Relaxed point defects in ZnBePo2 (I-42d)

Each is one defect in a periodic cell, named by the atoms that it adds and removes. Nearby atoms may have rearranged, and its site needn't be the most stable one. Unless it was free, the lattice is the bulk crystal's, which may come from another functional.

One interstitial H atom (Be12HPo24Zn12, charge +1), loosely relaxed in r2SCAN:
49
Lattice="3.0549 -9.1647 -6.057 3.0549 9.1647 -6.057 9.1647 -3.0549 6.057" pbc="T T T"
Zn 6.162 -3.051 -9.079
Be 9.285 -0.081 -9.031
Zn 5.807 3.329 -8.777
Po 4.624 -4.74 -7.581
Po 7.677 -1.374 -7.561
Po 4.566 1.335 -7.528
Be 6.236 -6.07 -6.148
Zn 3.129 -3.04 -6.072
Be 6.171 0.004 -6.051
Zn 9.205 -3.057 -6.047
Be 12.224 -0.014 -6.048
Zn 3.053 3.064 -6.026
Po 4.98 -7.846 -4.738
Po 4.776 -1.515 -4.551
Po 7.519 -4.587 -4.541
Po 13.603 -4.605 -4.518
Po 10.865 -1.52 -4.534
Po 7.525 1.529 -4.537
Po 4.765 4.588 -4.548
H 4.168 -6.661 -3.62
Be 6.14 -3.045 -3.065
Zn 3.086 0.013 -3.056
Be 6.163 3.076 -3.058
Zn 9.208 -6.116 -3.042
Be 12.217 -3.062 -3.049
Zn 9.199 0.009 -3.013
Po 4.659 1.668 -1.554
Po 10.709 -10.506 -1.516
Po 7.681 -7.782 -1.509
Po 4.647 -4.394 -1.473
Po 10.724 -4.441 -1.515
Po 1.567 -1.667 -1.521
Po 7.672 -1.693 -1.53
Po 10.726 1.689 -1.51
Po 7.668 4.433 -1.51
Zn 12.12 6.04 -0.074
Zn 6.159 -6.13 0.028
Be 9.193 -3.064 -0.021
Be 3.074 -3.039 0.017
Zn 6.179 -0.005 -0.01
Be 9.189 3.049 -0.014
Po 10.531 -7.582 1.478
Po 7.818 -4.565 1.511
Po 4.5 -1.546 1.511
Po 10.548 -1.535 1.515
Po 7.829 1.528 1.508
Be 9.166 -6.086 3.022
Be 9.199 0.003 3.014
Zn 6.162 -3.071 3.054

One interstitial H atom (Be12HPo24Zn12, charge -1), loosely relaxed in r2SCAN:
49
Lattice="3.0549 -9.1647 -6.057 3.0549 9.1647 -6.057 9.1647 -3.0549 6.057" pbc="T T T"
Zn 6.159 -3.121 -9.109
Be 9.222 -0.109 -9.072
Po 4.715 1.444 -7.705
Po 4.534 -4.728 -7.617
Po 7.659 -1.44 -7.575
Zn 9.179 -3.127 -6.075
Be 6.092 -0.005 -6.132
Zn 3.125 2.949 -6.117
Be 6.112 6.073 -6.049
Be 5.326 -5.548 -5.346
Po 4.784 -7.887 -4.598
H 4.442 -4.826 -4.561
Po 4.767 -1.551 -4.589
Po 10.877 -1.576 -4.581
Po 7.531 1.475 -4.595
Po 4.768 4.511 -4.562
Po 7.508 -4.584 -4.478
Po 13.608 -4.644 -4.543
Zn 3.428 -5.847 -3.437
Zn 9.222 -0.017 -3.066
Be 6.133 2.926 -3.056
Zn 9.21 -6.144 -3.027
Be 6.183 -3.016 -2.998
Be 12.298 -3.029 -3.036
Zn 3.199 0.016 -3.014
Be 12.232 3.026 -3.043
Zn 9.172 6.051 -3.042
Po 10.692 -4.368 -1.566
Po 1.585 -1.725 -1.571
Po 10.706 -10.58 -1.538
Po 7.655 -7.825 -1.539
Po 4.647 -4.407 -1.478
Po 7.683 -1.633 -1.503
Po 10.73 1.645 -1.516
Po 4.562 1.754 -1.507
Po 7.656 4.36 -1.536
Zn 12.188 -6.069 -0.079
Zn 6.063 0.051 -0.11
Zn 12.192 5.99 -0.075
Be 9.168 -9.198 -0.035
Zn 6.145 -6.132 -0.005
Be 9.183 -3.038 -0.013
Be 9.179 3.002 -0.013
Po 10.492 -7.615 1.441
Po 7.827 -4.601 1.5
Po 4.48 -1.57 1.491
Po 10.59 -1.564 1.513
Po 7.789 1.482 1.486
Be 9.176 -0.041 2.987

One interstitial H atom (Be12HPo24Zn12, atomic moments summing to 0.5 μB), loosely relaxed in r2SCAN:
49
Lattice="3.0549 -9.1647 -6.057 3.0549 9.1647 -6.057 9.1647 -3.0549 6.057" pbc="T T T"
Zn 6.138 -3.058 -9.055
Zn 5.921 3.251 -8.892
Po 7.666 -1.356 -7.571
Po 4.617 -4.747 -7.545
Po 4.557 1.381 -7.508
Be 6.247 -6.118 -6.147
Be 6.142 0.019 -6.06
Zn 3.091 -3.056 -6.031
Zn 9.17 -3.053 -6.041
Be 12.221 0.006 -6.042
Zn 3.057 3.083 -6.009
Po 5.115 -7.963 -4.855
Po 7.543 1.536 -4.556
Po 7.501 -4.592 -4.53
Po 13.629 -4.574 -4.514
Po 4.778 -1.52 -4.545
Po 10.861 -1.526 -4.534
Po 4.768 4.609 -4.533
H 3.853 -6.682 -3.798
Be 6.196 3.085 -3.077
Be 6.236 -9.233 -3.008
Zn 9.2 -6.111 -3.033
Be 6.126 -3.047 -3.024
Be 12.238 -3.04 -3.019
Zn 3.092 0.002 -3.033
Zn 9.207 0.022 -3.019
Po 1.564 -1.713 -1.553
Po 4.703 1.682 -1.59
Po 10.719 -10.522 -1.472
Po 7.671 -7.777 -1.512
Po 4.617 -4.373 -1.458
Po 10.725 -4.435 -1.511
Po 7.687 -1.677 -1.525
Po 10.714 1.701 -1.497
Po 7.671 4.446 -1.492
Zn 12.222 6.043 -0.056
Zn 6.143 -6.095 -0.003
Be 9.202 -3.054 -0.003
Be 3.096 -3.021 0.027
Zn 6.167 -0.006 0
Be 9.191 3.067 0.011
Po 10.496 -7.578 1.508
Po 7.817 -4.568 1.514
Po 4.538 -1.569 1.542
Po 10.553 -1.518 1.543
Po 7.828 1.529 1.523
Be 9.158 -6.096 3.009
Zn 6.183 -3.076 3.063
Be 9.183 -0.001 3.051
